Relaxed structures from a DFT study of CH2N adsorbed on Si-terminated tetragonal WSi2(112)

They can include metastable forms and reference structures, such as a clean host or a free molecule. Learned potentials proposed many of the starting structures, and made any amorphous part.

A slab (CH2NSi60W24), relaxed in rev-vdW-DF2 with the first 48 atoms held:
88
Lattice="12.8777 0 0 -3.2607 9.6582 0 0 0 25" pbc="T T F"
Si 3.079 3.092 6
Si 9.518 3.092 6
Si -0.154 6.311 6
Si 6.285 6.311 6
Si 3.051 9.531 6
Si 9.49 9.531 6
Si 5.51 2.3 6.67
Si 11.949 2.3 6.67
Si 2.276 5.519 6.67
Si 8.715 5.519 6.67
Si -0.957 8.739 6.67
Si 5.482 8.739 6.67
W 1.479 1.485 7.322
W 7.918 1.485 7.322
W 4.685 4.705 7.322
W 11.124 4.705 7.322
W 1.451 7.924 7.322
W 7.89 7.924 7.322
Si 3.887 0.671 7.973
Si 10.326 0.671 7.973
Si 0.654 3.89 7.973
Si 7.093 3.89 7.973
Si 3.86 7.109 7.973
Si 10.299 7.109 7.973
Si 3.085 3.098 8.643
Si 9.524 3.098 8.643
Si -0.148 6.317 8.643
Si 6.29 6.317 8.643
Si 3.057 9.537 8.643
Si 9.496 9.537 8.643
W 5.493 2.283 9.294
W 11.932 2.283 9.294
W 2.26 5.503 9.294
W 8.699 5.503 9.294
W -0.973 8.722 9.294
W 5.465 8.722 9.294
Si 1.462 1.468 9.946
Si 7.901 1.468 9.946
Si 4.668 4.688 9.946
Si 11.107 4.688 9.946
Si 1.435 7.907 9.946
Si 7.874 7.907 9.946
Si 3.893 0.676 10.616
Si 10.332 0.676 10.616
Si 0.66 3.896 10.616
Si 7.099 3.896 10.616
Si 3.866 7.115 10.616
Si 10.304 7.115 10.616
W 3.082 3.091 11.277
W 9.513 3.094 11.263
W -0.161 6.306 11.264
W 6.281 6.308 11.303
W 3.054 9.528 11.281
W 9.487 9.523 11.262
Si 5.498 2.294 11.897
Si 11.957 2.305 11.876
Si 2.272 5.505 11.877
Si 8.717 5.509 11.881
Si 5.467 8.73 11.894
Si -0.985 8.751 11.875
Si 7.967 1.493 12.591
Si 1.401 7.85 12.615
Si 1.449 1.452 12.801
Si 4.684 4.663 12.768
Si 11.098 4.68 12.786
Si 7.872 7.905 12.764
W 10.358 0.694 13.149
W 3.938 0.704 13.196
W 0.683 3.921 13.179
W 7.124 3.902 13.207
W 10.318 7.139 13.179
W 3.877 7.167 13.201
Si 3.08 3.021 13.903
Si 9.507 3.065 13.879
Si -0.149 6.248 13.898
Si 6.257 6.31 13.933
Si 9.488 9.506 13.881
Si 2.745 9.212 14.053
Si 11.986 2.331 14.37
Si 2.569 5.363 14.365
Si 8.729 5.6 14.369
Si -0.704 8.597 14.354
Si 5.94 2.055 14.464
Si 5.541 8.846 14.466
N 6.667 0.624 15.291
C 7.929 0.231 15.914
H 8.582 1.092 16.128
H 4.477 9.329 16.844

A slab (CH2NSi60W24), relaxed in rev-vdW-DF2 with the first 48 atoms held:
88
Lattice="12.8777 0 0 -3.2607 9.6582 0 0 0 25" pbc="T T F"
Si 3.079 3.092 6
Si 9.518 3.092 6
Si -0.154 6.311 6
Si 6.285 6.311 6
Si 3.051 9.531 6
Si 9.49 9.531 6
Si 5.51 2.3 6.67
Si 11.949 2.3 6.67
Si 2.276 5.519 6.67
Si 8.715 5.519 6.67
Si -0.957 8.739 6.67
Si 5.482 8.739 6.67
W 1.479 1.485 7.322
W 7.918 1.485 7.322
W 4.685 4.705 7.322
W 11.124 4.705 7.322
W 1.451 7.924 7.322
W 7.89 7.924 7.322
Si 3.887 0.671 7.973
Si 10.326 0.671 7.973
Si 0.654 3.89 7.973
Si 7.093 3.89 7.973
Si 3.86 7.109 7.973
Si 10.299 7.109 7.973
Si 3.085 3.098 8.643
Si 9.524 3.098 8.643
Si -0.148 6.317 8.643
Si 6.29 6.317 8.643
Si 3.057 9.537 8.643
Si 9.496 9.537 8.643
W 5.493 2.283 9.294
W 11.932 2.283 9.294
W 2.26 5.503 9.294
W 8.699 5.503 9.294
W -0.973 8.722 9.294
W 5.465 8.722 9.294
Si 1.462 1.468 9.946
Si 7.901 1.468 9.946
Si 4.668 4.688 9.946
Si 11.107 4.688 9.946
Si 1.435 7.907 9.946
Si 7.874 7.907 9.946
Si 3.893 0.676 10.616
Si 10.332 0.676 10.616
Si 0.66 3.896 10.616
Si 7.099 3.896 10.616
Si 3.866 7.115 10.616
Si 10.304 7.115 10.616
W 3.079 3.09 11.304
W 9.519 3.085 11.267
W -0.157 6.311 11.269
W 6.276 6.313 11.279
W 3.05 9.533 11.278
W 9.493 9.53 11.274
Si 5.497 2.304 11.908
Si 11.945 2.297 11.878
Si 2.273 5.526 11.9
Si 8.711 5.524 11.875
Si -0.963 8.736 11.888
Si 5.485 8.735 11.878
Si 1.448 1.455 12.746
Si 7.938 1.459 12.681
Si 1.431 7.926 12.701
Si 4.699 4.726 12.775
Si 11.091 4.672 12.751
Si 7.878 7.897 12.77
W 3.918 0.687 13.213
W 10.361 0.705 13.179
W 0.648 3.931 13.171
W 7.13 3.908 13.178
W 10.334 7.135 13.181
W 3.877 7.179 13.177
Si 9.512 3.047 13.887
Si 3.004 3.373 13.89
Si -0.158 6.277 13.876
Si 6.3 6.28 13.903
Si 3.057 9.511 13.887
Si 9.51 9.506 13.885
Si 12.054 2.291 14.399
Si 8.895 5.439 14.367
Si -0.795 8.638 14.423
Si 5.629 8.692 14.381
Si 2.248 5.702 14.465
Si 6.023 2.136 14.561
N 3.776 2.086 14.768
C 4.651 2.16 15.918
H 4.602 1.26 16.547
H 4.553 3.086 16.504

A slab (CH2NSi60W24), relaxed in rev-vdW-DF2 with the first 48 atoms held:
88
Lattice="12.8777 0 0 -3.2607 9.6582 0 0 0 25" pbc="T T F"
Si 3.079 3.092 6
Si 9.518 3.092 6
Si -0.154 6.311 6
Si 6.285 6.311 6
Si 3.051 9.531 6
Si 9.49 9.531 6
Si 5.51 2.3 6.67
Si 11.949 2.3 6.67
Si 2.276 5.519 6.67
Si 8.715 5.519 6.67
Si -0.957 8.739 6.67
Si 5.482 8.739 6.67
W 1.479 1.485 7.322
W 7.918 1.485 7.322
W 4.685 4.705 7.322
W 11.124 4.705 7.322
W 1.451 7.924 7.322
W 7.89 7.924 7.322
Si 3.887 0.671 7.973
Si 10.326 0.671 7.973
Si 0.654 3.89 7.973
Si 7.093 3.89 7.973
Si 3.86 7.109 7.973
Si 10.299 7.109 7.973
Si 3.085 3.098 8.643
Si 9.524 3.098 8.643
Si -0.148 6.317 8.643
Si 6.29 6.317 8.643
Si 3.057 9.537 8.643
Si 9.496 9.537 8.643
W 5.493 2.283 9.294
W 11.932 2.283 9.294
W 2.26 5.503 9.294
W 8.699 5.503 9.294
W -0.973 8.722 9.294
W 5.465 8.722 9.294
Si 1.462 1.468 9.946
Si 7.901 1.468 9.946
Si 4.668 4.688 9.946
Si 11.107 4.688 9.946
Si 1.435 7.907 9.946
Si 7.874 7.907 9.946
Si 3.893 0.676 10.616
Si 10.332 0.676 10.616
Si 0.66 3.896 10.616
Si 7.099 3.896 10.616
Si 3.866 7.115 10.616
Si 10.304 7.115 10.616
W 3.082 3.088 11.281
W 9.515 3.084 11.262
W -0.152 6.31 11.277
W 6.28 6.313 11.263
W 3.048 9.527 11.303
W 9.483 9.525 11.264
Si 5.495 2.291 11.895
Si 11.921 2.311 11.875
Si 2.265 5.513 11.897
Si 8.722 5.525 11.877
Si -0.961 8.725 11.877
Si 5.482 8.73 11.881
Si 1.428 1.41 12.615
Si 4.734 4.712 12.591
Si 7.9 1.465 12.765
Si 11.095 4.672 12.795
Si 1.451 7.883 12.77
Si 7.866 7.898 12.785
W 7.126 3.914 13.15
W 3.904 0.726 13.199
W 10.346 0.701 13.179
W 0.705 3.924 13.196
W 3.891 7.121 13.207
W 10.328 7.141 13.179
Si 9.518 3.065 13.88
Si -0.153 6.241 13.903
Si 6.278 6.281 13.879
Si 3.028 9.528 13.932
Si 9.495 9.467 13.898
Si 2.774 2.772 14.052
Si -0.674 2.157 14.355
Si 8.777 5.528 14.37
Si -0.666 8.584 14.366
Si 5.523 8.791 14.369
Si 5.574 2.399 14.467
Si 2.71 5.271 14.465
N 3.436 3.84 15.291
C 4.698 3.445 15.913
H 5.352 4.305 16.129
H 4.506 2.884 16.842

A slab (CH2NSi60W24), relaxed in rev-vdW-DF2 with the first 48 atoms held:
88
Lattice="12.8777 0 0 -3.2607 9.6582 0 0 0 25" pbc="T T F"
Si 3.079 3.092 6
Si 9.518 3.092 6
Si -0.154 6.311 6
Si 6.285 6.311 6
Si 3.051 9.531 6
Si 9.49 9.531 6
Si 5.51 2.3 6.67
Si 11.949 2.3 6.67
Si 2.276 5.519 6.67
Si 8.715 5.519 6.67
Si -0.957 8.739 6.67
Si 5.482 8.739 6.67
W 1.479 1.485 7.322
W 7.918 1.485 7.322
W 4.685 4.705 7.322
W 11.124 4.705 7.322
W 1.451 7.924 7.322
W 7.89 7.924 7.322
Si 3.887 0.671 7.973
Si 10.326 0.671 7.973
Si 0.654 3.89 7.973
Si 7.093 3.89 7.973
Si 3.86 7.109 7.973
Si 10.299 7.109 7.973
Si 3.085 3.098 8.643
Si 9.524 3.098 8.643
Si -0.148 6.317 8.643
Si 6.29 6.317 8.643
Si 3.057 9.537 8.643
Si 9.496 9.537 8.643
W 5.493 2.283 9.294
W 11.932 2.283 9.294
W 2.26 5.503 9.294
W 8.699 5.503 9.294
W -0.973 8.722 9.294
W 5.465 8.722 9.294
Si 1.462 1.468 9.946
Si 7.901 1.468 9.946
Si 4.668 4.688 9.946
Si 11.107 4.688 9.946
Si 1.435 7.907 9.946
Si 7.874 7.907 9.946
Si 3.893 0.676 10.616
Si 10.332 0.676 10.616
Si 0.66 3.896 10.616
Si 7.099 3.896 10.616
Si 3.866 7.115 10.616
Si 10.304 7.115 10.616
W 3.081 3.082 11.293
W 9.514 3.084 11.269
W -0.15 6.315 11.288
W 6.28 6.312 11.278
W 3.046 9.539 11.29
W 9.49 9.527 11.271
Si -0.984 8.757 11.848
Si 5.497 2.301 11.908
Si 11.951 2.29 11.888
Si 2.278 5.516 11.903
Si 8.711 5.519 11.882
Si 5.487 8.739 11.881
Si 7.939 1.468 12.67
Si 1.464 7.912 12.705
Si 1.468 1.449 12.782
Si 4.685 4.723 12.771
Si 11.089 4.66 12.757
Si 7.875 7.895 12.776
W 3.918 0.671 13.238
W 10.356 0.706 13.182
W 0.675 3.903 13.183
W 7.118 3.917 13.177
W 10.322 7.125 13.164
W 3.885 7.19 13.175
Si 9.509 3.053 13.891
Si 3.038 3.327 13.883
Si -0.137 6.199 13.9
Si 6.297 6.289 13.905
Si 3.045 9.527 13.919
Si 9.502 9.502 13.885
Si -0.727 8.499 14.298
Si 12.083 2.245 14.422
Si 8.886 5.452 14.39
Si 5.629 8.702 14.39
Si 5.901 2.2 14.504
Si 2.38 5.613 14.47
N 4.064 2.187 14.87
C 3.537 1.043 15.497
H 2.501 1.139 15.838
H 4.212 0.546 16.202
